Relaxed structures from a DFT study of the coincidence interface of Ir(111) with Al-terminated α-Al2O3(0001)

They can include metastable forms and reference structures, such as a clean host or a free molecule. Learned potentials proposed many of the starting structures, and made any amorphous part.

A slab (Al32Ir72O48), relaxed in r2SCAN with the first 2 atoms held:
152
Lattice="8.1561 4.7089 0 -8.1561 4.7089 0 0 0 41.0817" pbc="T T F"
O -4.084 3.822 13.401
Ir -0.002 0.002 27.922
Ir 4.616 3.277 5.846
Ir -5.032 3.306 5.925
Ir -2.934 4.368 5.91
Ir -7.137 4.738 5.919
Ir 4.424 5.795 5.904
Ir -1.716 2.317 5.974
Ir 2.298 3.577 6.137
Ir -0.169 4.601 6.088
Ir 0.14 7.27 6.133
Ir 1.984 5.872 6.906
Ir -1.993 6.377 6.861
Ir 0.498 2.185 6.973
Al -3.949 2.437 8.314
Al 3.912 2.53 8.305
Al 0.065 9.202 8.349
Al -0.03 4.713 8.583
O -2.689 6.357 8.731
O 0.044 1.563 8.849
O 2.675 6.231 8.776
O 2.639 1.593 9.025
O 6.742 3.927 9.021
O 1.364 3.836 9.136
O -1.455 3.931 9.13
O -3.999 3.989 9.085
O 4.096 4.026 9.09
O 5.475 6.24 9.056
O 0.032 6.344 9.148
O 1.426 8.514 9.123
Al -1.36 2.332 9.931
Al -5.411 4.716 9.893
Al 2.722 4.717 9.959
Al -1.385 7.1 9.95
Al 5.435 4.73 10.138
Al 1.425 2.362 10.284
Al -2.732 4.606 10.294
Al 1.303 7.118 10.308
O -1.341 0.89 11.158
O -0.079 3.046 11.188
O -5.438 3.238 11.211
O 2.719 3.264 11.241
O -4.153 5.444 11.175
O -6.692 5.452 11.191
O 1.468 5.474 11.187
O 3.967 5.461 11.176
O -1.413 5.609 11.18
O -2.634 7.794 11.159
O -0.122 7.797 11.249
O -2.61 3.059 11.258
Al -0.01 4.707 12.048
Al -0.002 0.016 12.066
Al -4.066 7.068 12.059
Al 4.072 7.052 12.078
Al -1.366 2.345 12.519
Al -5.436 4.706 12.504
Al 2.727 4.71 12.527
Al -1.367 7.077 12.525
O -0.006 1.464 13.393
O 4.085 3.825 13.399
O -6.886 3.982 13.395
O -1.266 3.976 13.383
O 1.265 3.982 13.382
O 6.877 3.983 13.403
O -0.006 6.172 13.381
O -5.343 6.325 13.39
O -2.809 6.338 13.392
O 2.81 6.324 13.407
O 5.347 6.322 13.408
Al 1.359 2.355 14.394
Al -2.72 4.709 14.398
Al 5.436 4.71 14.417
Al 1.357 7.065 14.401
Al 4.078 2.357 14.661
Al -0.002 4.71 14.651
Al 8.153 4.709 14.666
Al 4.078 7.063 14.674
O 2.676 3.043 15.547
O 0.106 3.157 15.546
O -1.398 5.394 15.547
O 1.291 0.872 15.552
O -2.783 3.226 15.557
O 5.367 3.222 15.566
O 6.76 5.394 15.569
O -3.97 5.513 15.555
O 4.182 5.511 15.573
O 1.287 5.578 15.55
O 2.676 7.748 15.56
O 0.103 7.862 15.553
Al -1.357 2.356 15.748
Al -5.438 4.711 15.727
Al 2.714 4.712 15.748
Al -1.362 7.062 15.749
Ir -1.364 0.788 25.753
Ir 1.355 0.788 25.752
Ir -5.442 3.142 25.753
Ir -2.724 3.142 25.753
Ir -0.005 3.142 25.753
Ir 2.714 3.143 25.753
Ir 5.432 3.143 25.753
Ir -4.083 5.497 25.753
Ir -1.365 5.497 25.753
Ir 1.354 5.497 25.753
Ir 4.073 5.497 25.753
Ir -0.005 7.851 25.752
Ir -4.083 2.358 27.925
Ir -1.364 2.357 27.925
Ir 1.354 2.358 27.925
Ir 4.073 2.358 27.925
Ir -5.442 4.712 27.925
Ir -2.724 4.712 27.925
Ir -0.005 4.712 27.925
Ir 2.714 4.712 27.925
Ir 5.433 4.712 27.925
Ir -1.364 7.067 27.925
Ir 1.354 7.066 27.925
Ir -2.724 1.573 30.141
Ir -0.005 1.573 30.14
Ir 2.713 1.573 30.141
Ir -6.802 3.928 30.141
Ir -4.084 3.928 30.141
Ir -1.365 3.927 30.141
Ir 1.354 3.927 30.141
Ir 4.073 3.928 30.141
Ir 6.792 3.928 30.14
Ir -2.724 6.282 30.141
Ir -0.006 6.282 30.141
Ir 2.713 6.282 30.141
Ir -1.365 0.788 32.356
Ir 1.353 0.788 32.356
Ir -5.443 3.143 32.357
Ir -2.725 3.143 32.357
Ir -0.006 3.143 32.356
Ir 2.713 3.143 32.357
Ir 5.432 3.143 32.356
Ir -4.084 5.497 32.357
Ir -1.365 5.497 32.357
Ir 1.353 5.497 32.357
Ir 4.072 5.497 32.357
Ir -0.006 7.852 32.356
Ir -0.006 0.004 34.528
Ir -4.084 2.358 34.528
Ir -1.365 2.358 34.528
Ir 1.353 2.358 34.528
Ir 4.072 2.358 34.528
Ir -5.444 4.713 34.528
Ir -2.725 4.713 34.528
Ir -0.006 4.713 34.528
Ir 2.713 4.713 34.528
Ir 5.431 4.713 34.528
Ir -1.365 7.067 34.528
Ir 1.353 7.067 34.528
